Relaxed structures from a DFT study of the reaction PH2* → PH* + H* (decomposition of an adsorbed fragment; the group's H moves to a surface Ge atom that is bonded to its site, and its P atom bonds to a surface Ge atom that is bonded to its site) at neighbouring atoms of two dimers in one row (Ge-PH2 and Ge-H) on otherwise clean Ge(001)-2×1

They can include metastable forms and reference structures, such as a clean host or a free molecule. Learned potentials proposed many of the starting structures, and made any amorphous part.

A slab (Ge112H35P), relaxed in r2SCAN+rVV10 with the first 64 atoms held:
148
Lattice="16.001 0 0 0 16.001 0 0 0 25" pbc="T T F"
H 2 0.829 6
H 6 0.829 6
H 10.001 0.829 6
H 14.001 0.829 6
H 2 3.171 6
H 6 3.171 6
H 10.001 3.171 6
H 14.001 3.171 6
H 2 4.829 6
H 6 4.829 6
H 10.001 4.829 6
H 14.001 4.829 6
H 2 7.171 6
H 6 7.171 6
H 10.001 7.171 6
H 14.001 7.171 6
H 2 8.83 6
H 6 8.83 6
H 10.001 8.83 6
H 14.001 8.83 6
H 2 11.172 6
H 6 11.172 6
H 10.001 11.172 6
H 14.001 11.172 6
H 2 12.83 6
H 6 12.83 6
H 10.001 12.83 6
H 14.001 12.83 6
H 2 15.172 6
H 6 15.172 6
H 10.001 15.172 6
H 14.001 15.172 6
Ge 2 2 7
Ge 6 2 7
Ge 10.001 2 7
Ge 14.001 2 7
Ge 2 6 7
Ge 6 6 7
Ge 10.001 6 7
Ge 14.001 6 7
Ge 2 10.001 7
Ge 6 10.001 7
Ge 10.001 10.001 7
Ge 14.001 10.001 7
Ge 2 14.001 7
Ge 6 14.001 7
Ge 10.001 14.001 7
Ge 14.001 14.001 7
Ge 0 2 8.414
Ge 4 2 8.414
Ge 8.001 2 8.414
Ge 12.001 2 8.414
Ge 0 6 8.414
Ge 4 6 8.414
Ge 8.001 6 8.414
Ge 12.001 6 8.414
Ge 0 10.001 8.414
Ge 4 10.001 8.414
Ge 8.001 10.001 8.414
Ge 12.001 10.001 8.414
Ge 0 14.001 8.414
Ge 4 14.001 8.414
Ge 8.001 14.001 8.414
Ge 12.001 14.001 8.414
Ge 4.067 0 9.826
Ge 8.002 0.003 9.826
Ge 12.049 0 9.83
Ge 15.974 -0.001 9.837
Ge 4.029 4.002 9.828
Ge 7.955 3.995 9.813
Ge 12.015 3.993 9.806
Ge 15.94 3.999 9.82
Ge 4.069 8 9.824
Ge 8.006 7.999 9.83
Ge 12.023 8.001 9.834
Ge 15.959 8.002 9.828
Ge 4.022 11.999 9.831
Ge 7.962 12.005 9.811
Ge 12.01 12.007 9.814
Ge 15.927 12.002 9.824
Ge 2.035 -0.001 11.144
Ge 1.972 3.993 11.139
Ge 9.986 3.995 11.128
Ge 2.02 8.004 11.121
Ge 1.962 12.012 11.14
Ge 9.98 12.014 11.138
Ge 10.016 8.02 11.208
Ge 10.029 15.986 11.175
Ge 6.039 0 11.323
Ge 5.995 3.991 11.323
Ge 13.967 3.983 11.309
Ge 6.041 8.001 11.326
Ge 13.993 8.02 11.334
Ge 5.998 12.008 11.311
Ge 13.961 12.02 11.325
Ge 14.011 15.98 11.345
Ge 1.997 2.003 12.541
Ge 10.002 2.012 12.528
Ge 2.002 6.011 12.509
Ge 9.976 5.971 12.525
Ge 1.999 9.993 12.516
Ge 10.016 10.047 12.545
Ge 1.993 14.001 12.548
Ge 10.051 13.988 12.544
Ge 6.03 1.995 12.791
Ge 13.982 1.994 12.785
Ge 6.075 5.989 12.779
Ge 13.979 5.986 12.752
Ge 6.075 10.017 12.771
Ge 13.927 10.025 12.791
Ge 6.029 14 12.782
Ge 13.92 13.996 12.832
Ge 11.907 1.831 14.139
Ge 3.936 1.851 14.12
Ge 0.071 2.106 14.118
Ge 8.11 2.125 14.144
Ge 0.063 5.831 14.085
Ge 8.141 5.842 14.147
Ge 3.957 6.003 14.056
Ge 11.905 5.986 14.1
Ge 3.959 10.008 14.055
Ge 8.149 10.083 14.122
Ge 0.044 10.174 14.076
Ge 0.048 13.875 14.115
Ge 8.119 13.929 14.109
Ge 3.938 14.15 14.121
Ge 11.86 10.212 14.15
Ge 11.845 13.933 14.201
Ge 9.068 0.014 14.917
Ge 2.986 3.94 14.931
Ge 0.756 8.008 14.91
Ge 2.984 12.065 14.938
Ge 0.977 15.983 14.916
Ge 10.965 3.916 14.974
Ge 8.724 7.976 15.186
Ge 11.225 8.067 15.161
Ge 3.231 8.006 15.27
Ge 8.908 12.016 15.448
Ge 3.373 0 15.739
Ge 0.59 3.985 15.732
Ge 0.587 12.006 15.732
Ge 11.432 15.93 15.705
Ge 8.574 3.981 15.784
Ge 11.45 12.042 15.825
H 3.598 8.002 16.761
H 8.11 12.037 16.77
P 9.999 8.082 17.177
H 10.009 6.661 17.311

A slab (Ge112H37P), relaxed in r2SCAN+rVV10 with the first 64 atoms held:
150
Lattice="16.001 0 0 0 16.001 0 0 0 25" pbc="T T F"
H 2 0.829 6
H 6 0.829 6
H 10.001 0.829 6
H 14.001 0.829 6
H 2 3.171 6
H 6 3.171 6
H 10.001 3.171 6
H 14.001 3.171 6
H 2 4.829 6
H 6 4.829 6
H 10.001 4.829 6
H 14.001 4.829 6
H 2 7.171 6
H 6 7.171 6
H 10.001 7.171 6
H 14.001 7.171 6
H 2 8.83 6
H 6 8.83 6
H 10.001 8.83 6
H 14.001 8.83 6
H 2 11.172 6
H 6 11.172 6
H 10.001 11.172 6
H 14.001 11.172 6
H 2 12.83 6
H 6 12.83 6
H 10.001 12.83 6
H 14.001 12.83 6
H 2 15.172 6
H 6 15.172 6
H 10.001 15.172 6
H 14.001 15.172 6
Ge 2 2 7
Ge 6 2 7
Ge 10.001 2 7
Ge 14.001 2 7
Ge 2 6 7
Ge 6 6 7
Ge 10.001 6 7
Ge 14.001 6 7
Ge 2 10.001 7
Ge 6 10.001 7
Ge 10.001 10.001 7
Ge 14.001 10.001 7
Ge 2 14.001 7
Ge 6 14.001 7
Ge 10.001 14.001 7
Ge 14.001 14.001 7
Ge 0 2 8.414
Ge 4 2 8.414
Ge 8.001 2 8.414
Ge 12.001 2 8.414
Ge 0 6 8.414
Ge 4 6 8.414
Ge 8.001 6 8.414
Ge 12.001 6 8.414
Ge 0 10.001 8.414
Ge 4 10.001 8.414
Ge 8.001 10.001 8.414
Ge 12.001 10.001 8.414
Ge 0 14.001 8.414
Ge 4 14.001 8.414
Ge 8.001 14.001 8.414
Ge 12.001 14.001 8.414
Ge 4.056 0.001 9.823
Ge 7.986 0.004 9.823
Ge 12.056 0.001 9.826
Ge 15.983 0 9.83
Ge 4.019 3.997 9.822
Ge 7.948 3.996 9.819
Ge 12.022 3.994 9.816
Ge 15.948 3.997 9.821
Ge 4.05 8 9.825
Ge 7.993 7.998 9.83
Ge 12.036 8 9.836
Ge 15.973 8.001 9.827
Ge 4.016 12.005 9.821
Ge 7.957 12.005 9.816
Ge 12.027 12.005 9.815
Ge 15.945 12.004 9.823
Ge 1.979 4.003 11.143
Ge 9.983 3.994 11.131
Ge 2.017 8.003 11.145
Ge 1.977 12 11.145
Ge 9.989 12.007 11.127
Ge 2.031 0.001 11.153
Ge 10.014 8.003 11.188
Ge 10.023 15.998 11.15
Ge 6.024 0.006 11.324
Ge 5.98 3.998 11.324
Ge 13.978 3.998 11.321
Ge 6.024 7.996 11.324
Ge 14.007 8.008 11.335
Ge 5.984 12.005 11.309
Ge 13.978 12.004 11.329
Ge 14.021 15.994 11.337
Ge 1.992 2.005 12.539
Ge 9.996 2.003 12.534
Ge 1.961 5.995 12.513
Ge 9.968 5.968 12.534
Ge 1.959 10.009 12.517
Ge 10 10.031 12.521
Ge 1.993 13.999 12.54
Ge 10.034 14 12.508
Ge 5.995 2.002 12.793
Ge 13.999 2.001 12.788
Ge 6.025 5.992 12.791
Ge 14.036 5.992 12.783
Ge 6.01 10.01 12.77
Ge 14.019 10.011 12.8
Ge 5.984 14.002 12.774
Ge 13.978 13.999 12.806
Ge 11.914 1.847 14.132
Ge 3.909 1.86 14.137
Ge 0.079 2.127 14.135
Ge 8.081 2.147 14.138
Ge 8.113 5.842 14.138
Ge 0.121 5.907 14.125
Ge 3.901 6.027 14.065
Ge 11.922 5.968 14.084
Ge 3.899 9.975 14.068
Ge 8.113 10.048 14.08
Ge 0.115 10.094 14.126
Ge 11.892 10.056 14.074
Ge 0.073 13.867 14.133
Ge 8.098 13.986 14.062
Ge 3.909 14.142 14.139
Ge 11.871 14.095 14.121
Ge 9.05 0.054 14.928
Ge 2.952 3.955 14.937
Ge 2.953 12.048 14.941
Ge 0.977 15.996 14.917
Ge 10.955 3.92 14.974
Ge 8.699 7.97 15.197
Ge 11.184 8.008 15.184
Ge 0.669 8.002 15.294
Ge 3.164 7.999 15.33
Ge 11.28 12.053 15.346
Ge 8.787 12.026 15.362
Ge 0.57 4.016 15.739
Ge 0.571 11.985 15.74
Ge 11.427 15.974 15.74
Ge 3.371 0.002 15.75
Ge 8.565 3.992 15.783
H 3.756 8.001 16.749
H 0.209 7.999 16.763
H 11.785 12.02 16.797
H 8.214 12.052 16.787
P 9.968 8.115 17.198
H 9.963 6.699 17.374

A slab (Ge112H35P), relaxed in r2SCAN+rVV10 with the first 64 atoms held:
148
Lattice="16.001 0 0 0 16.001 0 0 0 25" pbc="T T F"
H 2 0.829 6
H 6 0.829 6
H 10.001 0.829 6
H 14.001 0.829 6
H 2 3.171 6
H 6 3.171 6
H 10.001 3.171 6
H 14.001 3.171 6
H 2 4.829 6
H 6 4.829 6
H 10.001 4.829 6
H 14.001 4.829 6
H 2 7.171 6
H 6 7.171 6
H 10.001 7.171 6
H 14.001 7.171 6
H 2 8.83 6
H 6 8.83 6
H 10.001 8.83 6
H 14.001 8.83 6
H 2 11.172 6
H 6 11.172 6
H 10.001 11.172 6
H 14.001 11.172 6
H 2 12.83 6
H 6 12.83 6
H 10.001 12.83 6
H 14.001 12.83 6
H 2 15.172 6
H 6 15.172 6
H 10.001 15.172 6
H 14.001 15.172 6
Ge 2 2 7
Ge 6 2 7
Ge 10.001 2 7
Ge 14.001 2 7
Ge 2 6 7
Ge 6 6 7
Ge 10.001 6 7
Ge 14.001 6 7
Ge 2 10.001 7
Ge 6 10.001 7
Ge 10.001 10.001 7
Ge 14.001 10.001 7
Ge 2 14.001 7
Ge 6 14.001 7
Ge 10.001 14.001 7
Ge 14.001 14.001 7
Ge 0 2 8.414
Ge 4 2 8.414
Ge 8.001 2 8.414
Ge 12.001 2 8.414
Ge 0 6 8.414
Ge 4 6 8.414
Ge 8.001 6 8.414
Ge 12.001 6 8.414
Ge 0 10.001 8.414
Ge 4 10.001 8.414
Ge 8.001 10.001 8.414
Ge 12.001 10.001 8.414
Ge 0 14.001 8.414
Ge 4 14.001 8.414
Ge 8.001 14.001 8.414
Ge 12.001 14.001 8.414
Ge 4.056 0.002 9.82
Ge 7.986 0.003 9.824
Ge 12.054 0.001 9.827
Ge 15.982 0 9.828
Ge 4.017 3.998 9.823
Ge 7.945 3.995 9.817
Ge 12.022 3.994 9.814
Ge 15.951 3.998 9.822
Ge 4.048 7.999 9.826
Ge 7.991 7.999 9.831
Ge 12.034 8 9.837
Ge 15.974 8.001 9.828
Ge 4.015 12.004 9.822
Ge 7.956 12.005 9.817
Ge 12.027 12.005 9.815
Ge 15.947 12.003 9.825
Ge 2.029 0.002 11.148
Ge 9.981 3.992 11.125
Ge 2.016 8.002 11.15
Ge 9.99 12.005 11.129
Ge 1.979 4.004 11.15
Ge 10.013 8.001 11.192
Ge 1.976 12 11.152
Ge 10.024 15.995 11.156
Ge 6.022 0.008 11.321
Ge 5.979 3.998 11.322
Ge 13.979 3.996 11.317
Ge 6.02 7.995 11.325
Ge 14.007 8.006 11.333
Ge 5.983 12.006 11.31
Ge 13.979 12.007 11.327
Ge 14.02 15.995 11.334
Ge 1.994 2.002 12.536
Ge 9.995 2.005 12.531
Ge 1.969 6.003 12.528
Ge 9.968 5.963 12.53
Ge 1.967 10.001 12.53
Ge 9.988 10.035 12.529
Ge 1.992 14.003 12.537
Ge 10.024 13.99 12.52
Ge 5.993 2.002 12.792
Ge 14 2.002 12.784
Ge 6.026 5.989 12.791
Ge 14.032 5.99 12.78
Ge 6.005 10.011 12.768
Ge 14.014 10.01 12.794
Ge 5.979 14.006 12.772
Ge 13.979 14.001 12.804
Ge 3.907 1.858 14.136
Ge 11.913 1.855 14.124
Ge 0.079 2.124 14.129
Ge 8.079 2.149 14.135
Ge 8.114 5.842 14.134
Ge 0.107 5.905 14.13
Ge 3.911 6.025 14.079
Ge 11.921 5.967 14.079
Ge 3.908 9.975 14.082
Ge 0.1 10.096 14.128
Ge 8.098 10.052 14.087
Ge 11.898 10.068 14.077
Ge 0.073 13.874 14.127
Ge 8.085 13.986 14.07
Ge 3.906 14.145 14.137
Ge 11.88 14.094 14.127
Ge 9.047 0.056 14.92
Ge 2.951 3.952 14.931
Ge 2.95 12.05 14.931
Ge 0.978 15.997 14.917
Ge 10.955 3.924 14.973
Ge 8.698 7.97 15.189
Ge 11.188 8.012 15.169
Ge 0.651 8.002 15.314
Ge 3.156 7.999 15.337
Ge 8.785 12.026 15.366
Ge 11.294 12.055 15.385
Ge 0.571 4.007 15.732
Ge 0.569 11.992 15.731
Ge 11.423 15.984 15.728
Ge 3.369 0.002 15.753
Ge 8.564 3.993 15.782
H 3.76 8.001 16.751
H 8.198 12.052 16.786
P 9.973 8.114 17.184
H 9.968 6.698 17.359
